Relaxed surfaces of Sb4Ta2O11 (P-1)

Miller indices refer to the conventional cell with roughly a = 6.5 Å, b = 7.6 Å, c = 9.8 Å, alpha = 79.0°, beta = 89.6°, gamma = 89.9°. A slab's termination, or an adsorbate's site, needn't be the most stable one. Unless it was free, the lattice is the bulk crystal's, which may come from another functional.

A (001) slab (66 O, 24 Sb and 12 Ta atoms), relaxed in r2SCAN with the first 40 atoms held:
102
Lattice="6.6985 0 0 0.0179 7.5565 0 0 0 44.6922" pbc="T T F"
O 3.905 0.464 16.388
Sb 6.183 4.427 16.939
Sb 5.716 0.649 17.375
Sb 2.965 6.503 17.393
Sb 2.498 2.725 17.829
O 4.777 6.688 18.38
O 5.022 2.106 18.511
O 1.231 4.257 18.466
O 1.564 1.137 18.622
O 2.961 3.08 19.92
O 2.971 5.943 20.109
O 5.384 4.464 20.151
O 0.116 6.811 20.235
Sb 1.588 4.548 20.42
Ta 4.936 2.606 20.462
Ta 4.877 6.374 20.526
Sb 1.413 0.723 20.569
O 4.462 0.676 20.695
O 0.09 2.196 20.78
O 4.367 2.904 22.307
O 4.81 6.036 22.386
O 2.388 6.744 23.913
O 4.697 0.707 23.997
Sb 1.047 0.661 24.123
Ta 4.3 2.566 24.166
Ta 4.241 6.334 24.23
Sb 0.89 4.392 24.272
O 2.362 2.129 24.457
O 3.793 4.476 24.541
O 6.205 2.996 24.583
O 6.216 5.86 24.773
O 0.896 0.247 26.07
O 1.247 4.683 26.226
O 4.154 6.833 26.181
O 4.4 2.252 26.313
Sb 6.679 6.215 26.863
Sb 3.443 0.735 27.317
Sb 6.212 2.437 27.3
Sb 2.993 4.513 27.754
O 5.254 0.919 28.304
Sb 5.58 6.471 7.721
Sb 1.841 1.052 8.173
O 4.665 0.362 8.613
O 4.753 5.002 8.618
O 0.681 2.525 8.672
O 0.723 6.897 8.736
O 2.513 1.038 9.982
O 2.45 4.147 10.232
O 5.018 2.666 10.328
Ta 4.264 4.551 10.527
Ta 4.459 0.777 10.603
Sb 0.723 3.043 10.597
O 6.499 4.89 10.615
O 4.062 6.418 10.817
Sb 0.988 6.52 10.782
O 6.283 0.329 11.036
O 3.813 1.127 12.385
O 4.305 4.26 12.447
O 1.9 4.962 13.971
O 4.222 6.493 14.063
Sb 0.579 6.426 14.211
Ta 3.799 0.793 14.263
Ta 3.769 4.556 14.265
Sb 0.411 2.602 14.354
O 1.863 0.345 14.557
O 5.709 1.213 14.642
O 3.305 2.697 14.623
O 5.734 4.08 14.843
O 0.422 6.016 16.148
O 3.666 5.064 16.245
O 0.749 2.89 16.309
O 5.51 3.876 28.447
O 1.729 6.05 28.383
O 2.056 2.923 28.544
O 3.443 4.86 29.849
O 3.449 0.17 30.05
O 0.597 1.038 30.135
O 5.872 6.243 30.069
Sb 2.067 6.338 30.339
Ta 5.359 0.591 30.429
Ta 5.408 4.384 30.427
Sb 1.9 2.514 30.481
O 4.955 2.447 30.629
O 0.579 3.978 30.722
O 4.872 4.679 32.245
O 5.345 0.257 32.307
O 2.876 1.054 33.656
Sb 1.49 2.42 33.91
O 5.115 2.521 33.875
Ta 4.7 0.606 34.089
O 2.678 4.05 34.077
Sb 1.755 5.897 34.095
Ta 4.913 4.389 34.165
O 4.158 6.274 34.364
O 0.028 4.793 34.461
O 6.646 0.346 34.71
O 1.756 2.043 35.956
O 1.797 6.414 36.02
O 4.493 1.021 36.079
O 4.423 3.938 36.074
Sb 0.62 0.331 36.519
Sb 3.597 2.469 36.971
